Relaxed surfaces of Ge3Te2O12 (P-6)

Miller indices refer to the conventional cell with roughly a = 6.8 Å, c = 7.6 Å. A slab's termination, or an adsorbate's site, needn't be the most stable one. Unless it was free, the lattice is the bulk crystal's, which may come from another functional.

A (0001) slab (12 Ge, 48 O and 8 Te atoms), relaxed in r2SCAN with the first 22 atoms held:
68
Lattice="7.0086 0 0 0 12.1393 0 0 0 29.3483" pbc="T T F"
O 2.773 0.596 12.314
O 5.106 2.103 12.314
O 2.634 3.37 12.314
O 6.277 6.666 12.314
O 1.601 8.173 12.314
O 6.139 9.44 12.314
Te 3.504 2.023 13.335
Te 0 8.093 13.335
O 4.232 0.772 14.674
O 2.057 2.018 14.674
O 4.224 3.279 14.674
O 0.728 6.842 14.674
O 5.561 8.088 14.674
O 0.72 9.349 14.674
Te 3.504 2.023 16.013
Te 0 8.093 16.013
O 2.773 0.596 17.034
O 5.106 2.103 17.034
O 2.634 3.37 17.034
O 6.277 6.666 17.034
O 1.601 8.173 17.034
O 6.139 9.44 17.034
O 3.255 2.616 6.94
O 0.005 8.116 6.945
O 4.804 0.244 7.813
Te 3.789 1.627 8.316
Te 6.992 8.132 8.699
O 2.615 0.428 9.342
O 6.122 6.67 9.449
O 2.653 3.042 9.516
O 1.665 8.045 9.482
O 6.173 9.586 9.49
O 5.149 2.311 9.563
Ge 3.008 4.122 10.766
O 1.919 5.555 10.815
Ge 1.793 0.507 10.855
Ge 5.777 1.383 10.875
O 4.646 4.819 10.894
O 0.475 1.63 11.013
Ge 5.194 6.431 10.98
Ge 2.253 7.235 10.993
O 3.942 7.644 10.956
Ge 6.522 10.53 11.01
O 1.168 10.985 10.982
O 5.369 11.801 10.951
Ge 3.018 4.461 18.338
O 3.979 7.7 18.335
Ge 1.69 0.361 18.368
Ge 5.757 1.165 18.355
O 0.438 1.575 18.393
O 4.673 4.916 18.366
O 1.865 5.731 18.397
Ge 5.298 6.577 18.494
Ge 2.273 7.453 18.474
O 1.141 10.889 18.454
O 5.424 11.625 18.533
Ge 6.513 10.191 18.583
O 1.645 8.38 19.785
O 6.157 9.112 19.833
O 2.618 0.601 19.9
O 5.169 1.975 19.866
O 2.669 3.516 19.858
O 6.119 6.497 20.006
Te 3.488 2.062 20.65
Te 0.284 7.697 21.032
O 1.3 6.313 21.535
O 3.509 2.046 22.404
O 6.76 8.686 22.408

A (10-11) slab (18 Ge, 72 O and 12 Te atoms), relaxed in r2SCAN with the first 44 atoms held:
102
Lattice="7.0086 0 0 0 19.3655 0 0 0 29.2305" pbc="T T F"
O 0.728 5.496 11.417
O 4.232 15.179 11.417
O 1.601 8.169 11.859
O 5.106 17.852 11.859
O 2.634 1.481 12.642
O 6.139 11.164 12.642
O 6.277 7.225 13.033
O 2.773 16.907 13.033
O 3.944 8.958 13.132
O 0.44 18.641 13.132
Ge 2.231 8.759 13.379
Ge 5.735 18.441 13.379
O 5.106 0.687 13.629
O 1.601 10.37 13.629
Ge 5.257 8.239 14.026
Ge 1.752 17.921 14.026
O 4.224 3.263 14.192
O 0.72 12.946 14.192
Te 3.504 1.432 14.332
Te 0 11.115 14.332
O 1.894 7.686 14.712
O 5.398 17.369 14.712
O 6.277 9.425 14.803
O 2.773 19.108 14.803
O 2.057 2.473 15.175
O 5.561 12.155 15.175
O 4.675 7.209 15.305
O 1.171 16.892 15.305
O 2.634 5.159 15.601
O 6.139 14.841 15.601
Ge 3.025 6.856 15.744
Ge 6.53 16.539 15.744
Te 3.504 3.519 16.01
Te 0 13.201 16.01
O 4.232 1.691 16.146
O 0.728 11.374 16.146
O 5.106 4.365 16.588
O 1.601 14.047 16.588
O 2.634 7.359 17.371
O 6.139 17.042 17.371
O 2.773 3.42 17.762
O 6.277 13.103 17.762
O 0.44 5.153 17.861
O 3.944 14.836 17.861
O 0.458 2.496 7.688
O 3.962 12.179 7.688
O 3.652 2.604 8.142
O 0.147 12.286 8.142
O 6.502 1.508 8.168
O 2.998 11.191 8.168
Ge 1.963 2.73 8.714
Ge 5.468 12.413 8.714
Ge 5.145 2.301 9.088
O 1.775 4.44 9.067
Ge 1.641 11.984 9.088
O 5.279 14.123 9.067
O 0.778 7.133 9.488
O 4.283 16.815 9.488
Te 0.051 5.252 9.601
Te 3.556 14.934 9.601
O 5.917 3.663 9.875
O 2.413 13.346 9.875
O 1.749 1.728 10.104
O 5.253 11.41 10.104
O 4.628 1.266 10.407
O 5.572 6.342 10.435
O 1.124 10.948 10.407
O 2.068 16.025 10.435
O 6.117 8.962 10.885
O 2.613 18.645 10.885
Ge 3.015 0.966 11.025
Ge 6.519 10.649 11.025
Te 7.004 7.345 11.293
Te 3.499 17.028 11.293
Ge 5.738 4.977 18.106
Ge 2.234 14.66 18.106
O 5.093 6.595 18.219
O 1.589 16.278 18.219
Ge 1.726 4.406 18.771
Ge 5.23 14.089 18.771
O 4.291 9.123 18.895
O 0.786 18.806 18.895
Te 3.535 7.267 19.058
Te 0.03 16.95 19.058
O 5.357 4.077 19.534
O 2.74 5.618 19.523
O 1.853 13.76 19.534
O 6.244 15.3 19.523
O 6.188 1.401 19.621
O 2.684 11.084 19.621
O 2.081 8.384 19.882
O 5.585 18.066 19.882
O 1.107 3.422 20.049
O 4.611 13.105 20.049
Ge 6.429 2.988 20.409
Ge 2.925 12.671 20.409
Te 3.437 9.574 20.58
Te 6.941 19.256 20.58
O 4.281 7.516 20.773
O 0.776 17.198 20.773
O 6.147 2.629 22.041
O 2.642 12.312 22.041

A (10-11) slab (18 Ge, 72 O and 12 Te atoms), relaxed in r2SCAN with the first 44 atoms held:
102
Lattice="7.0086 0 0 0 19.3655 0 0 0 29.2305" pbc="T T F"
O 0.728 5.496 11.417
O 4.232 15.179 11.417
O 1.601 8.169 11.859
O 5.106 17.852 11.859
O 2.634 1.481 12.642
O 6.139 11.164 12.642
O 6.277 7.225 13.033
O 2.773 16.907 13.033
O 3.944 8.958 13.132
O 0.44 18.641 13.132
Ge 2.231 8.759 13.379
Ge 5.735 18.441 13.379
O 5.106 0.687 13.629
O 1.601 10.37 13.629
Ge 5.257 8.239 14.026
Ge 1.752 17.921 14.026
O 4.224 3.263 14.192
O 0.72 12.946 14.192
Te 3.504 1.432 14.332
Te 0 11.115 14.332
O 1.894 7.686 14.712
O 5.398 17.369 14.712
O 6.277 9.425 14.803
O 2.773 19.108 14.803
O 2.057 2.473 15.175
O 5.561 12.155 15.175
O 4.675 7.209 15.305
O 1.171 16.892 15.305
O 2.634 5.159 15.601
O 6.139 14.841 15.601
Ge 3.025 6.856 15.744
Ge 6.53 16.539 15.744
Te 3.504 3.519 16.01
Te 0 13.201 16.01
O 4.232 1.691 16.146
O 0.728 11.374 16.146
O 5.106 4.365 16.588
O 1.601 14.047 16.588
O 2.634 7.359 17.371
O 6.139 17.042 17.371
O 2.773 3.42 17.762
O 6.277 13.103 17.762
O 0.44 5.153 17.861
O 3.944 14.836 17.861
O 0.46 2.501 7.692
O 3.964 12.184 7.692
O 3.656 2.606 8.146
O 0.151 12.289 8.146
O 6.506 1.511 8.169
O 3.001 11.194 8.169
Ge 1.967 2.733 8.717
Ge 5.471 12.416 8.717
Ge 5.149 2.302 9.093
O 1.78 4.442 9.071
Ge 1.645 11.985 9.093
O 5.284 14.125 9.071
O 0.778 7.134 9.489
O 4.282 16.817 9.489
Te 0.05 5.251 9.599
Te 3.555 14.934 9.599
O 5.921 3.66 9.885
O 2.416 13.342 9.885
O 1.751 1.726 10.104
O 5.255 11.409 10.104
O 4.629 1.263 10.408
O 5.571 6.341 10.437
O 1.125 10.945 10.408
O 2.067 16.024 10.437
O 6.116 8.961 10.889
O 2.612 18.644 10.889
Ge 3.016 0.964 11.024
Ge 6.52 10.647 11.024
Te 7.004 7.343 11.293
Te 3.499 17.026 11.293
Ge 5.738 4.976 18.106
Ge 2.234 14.659 18.106
O 5.094 6.594 18.218
O 1.59 16.277 18.218
Ge 1.725 4.404 18.771
Ge 5.229 14.087 18.771
O 4.288 9.124 18.899
O 0.783 18.807 18.899
Te 3.536 7.266 19.058
Te 0.032 16.949 19.058
O 5.355 4.076 19.534
O 2.737 5.618 19.521
O 1.851 13.759 19.534
O 6.241 15.301 19.521
O 6.159 1.411 19.702
O 2.655 11.093 19.702
O 2.084 8.384 19.892
O 5.588 18.066 19.892
O 1.108 3.408 20.04
O 4.613 13.091 20.04
Ge 6.429 3.014 20.44
Ge 2.924 12.696 20.44
Te 3.446 9.567 20.589
Te 6.95 19.25 20.589
O 4.275 7.499 20.778
O 0.771 17.182 20.778
O 6.179 2.806 22.107
O 2.675 12.489 22.107

A (20-21) slab (12 Ge, 48 O and 8 Te atoms), relaxed in r2SCAN with the first 28 atoms held:
68
Lattice="7.0086 0 0 3.5043 16.2634 0 0 0 25.5766" pbc="T T F"
O 4.675 4.292 10.706
O 4.224 0.193 10.789
O 3.944 12.332 10.934
O 8.61 13.828 11
Ge 3.025 4.082 11.229
Ge 9.24 12.214 11.229
O 6.277 10.645 11.344
Te 7.009 14.745 11.455
O 2.634 2.416 11.586
Ge 5.257 11.904 11.998
O 5.561 15.986 11.959
O 6.277 13.265 12.397
Te 3.504 0.966 12.454
O 2.634 5.036 12.64
O 5.106 1.944 12.761
O 8.902 11.575 12.816
O 7.737 15.521 13.115
O 4.675 11.291 13.522
O 4.224 7.192 13.605
O 7.448 3.068 13.749
O 5.106 4.563 13.815
Ge 5.735 2.949 14.044
Ge 3.025 11.081 14.045
O 2.773 1.381 14.159
Te 3.504 5.481 14.27
O 2.634 9.415 14.401
Ge 1.752 2.64 14.814
O 2.057 6.721 14.775
O 7.674 14.013 7.173
O 2.313 3.656 7.645
O 7.562 9.782 7.837
O 3.653 5.037 8.123
O 8.159 6.551 8.087
O 2.34 2.535 8.184
Te 6.548 7.862 8.277
O 6.581 4.182 8.514
Ge 6.855 13.474 8.457
Ge 1.163 4.952 8.684
O 6.148 11.961 8.927
O 5.327 9.367 9.019
Ge 5.096 4.961 9.106
O 5.577 6.61 9.452
Te 6.918 10.312 9.541
O 6.181 14.426 9.792
O 7.466 8.471 9.944
O 8.595 11.177 9.99
O 1.667 4.589 10.292
O 2.795 3.993 15.226
Te 3.498 7.962 15.252
O 5.134 8.889 15.519
O 2.831 12.021 15.541
O 5.418 2.105 15.575
O 7.455 10.437 15.937
O 3.758 15.836 15.919
O 4.211 6.272 15.957
Ge 6.644 1.219 16.428
O 1.119 2.163 16.37
Ge 5.996 9.789 16.716
O 2.746 8.549 16.933
O 4.893 13.518 16.862
Ge 8.485 9.727 17.223
Te 3.542 12.227 17.266
O 4.853 10.847 17.515
Te 4.07 15.222 17.707
O 6.331 0.564 18.023
O 7.023 9.031 17.978
O 9.652 13.918 17.965
O 9.193 11.089 18.117
